Relaxed crystal structures

HgTl2O (R3m), relaxed in r2SCAN:
{"group": "R3m", "cell": {"a": 3.53, "c": 27.92}, "sites": [["Hg", "3a", 0, 0, 0], ["Tl", "3a", 0, 0, 0.2209], ["Tl", "3a", 0, 0, 0.4459], ["O", "3a", 0, 0, 0.8333]]}

BaH(OH) (P4/nmm), relaxed in r2SCAN:
{"group": "P4/nmm", "origin": 2, "cell": {"a": 4.073, "c": 6.756}, "sites": [["Ba", "2c", 0.25, 0.25, 0.2628], ["O", "2c", 0.25, 0.25, 0.656], ["H", "2a", 0.75, 0.25, 0], ["H", "2c", 0.25, 0.25, 0.7996]]}

BaH(OH) (Pnma), relaxed in r2SCAN:
{"group": "Pnma", "cell": {"a": 7.027, "b": 4.175, "c": 7.638}, "sites": [["Ba", "4c", 0.269, 0.25, 0.1178], ["H", "4c", 0.3846, 0.25, 0.4485], ["O", "4c", 0.9592, 0.25, 0.6828], ["H", "4c", -0.0125, 0.25, 0.8075]]}

Pb2OSe (P21/m), relaxed in r2SCAN:
{"group": "P2_1/m", "cell": {"a": 5.777, "b": 3.99, "c": 9.118, "beta": 91.18}, "sites": [["Pb", "2e", 0.2334, 0.25, 0.3478], ["Pb", "2e", 0.748, 0.25, 0.0275], ["O", "2e", 0.125, 0.25, 0.0963], ["Se", "2e", 0.4345, 0.25, 0.6991]]}

Pb2OSe (P4/nmm), relaxed in r2SCAN:
{"group": "P4/nmm", "origin": 2, "cell": {"a": 4.205, "c": 12.192}, "sites": [["O", "2a", 0.75, 0.25, 0], ["Pb", "2c", 0.25, 0.25, 0.0904], ["Se", "2c", 0.25, 0.25, 0.4052], ["Pb", "2c", 0.25, 0.25, 0.6345]]}

Pb2OSe (Pmmn), relaxed in r2SCAN:
{"group": "Pmmn", "origin": 2, "cell": {"a": 4.236, "b": 4.249, "c": 11.735}, "sites": [["Pb", "2a", 0.25, 0.25, 0.1286], ["Pb", "2b", 0.25, 0.75, 0.4077], ["O", "2a", 0.25, 0.25, 0.4995], ["Se", "2a", 0.25, 0.25, 0.8876]]}
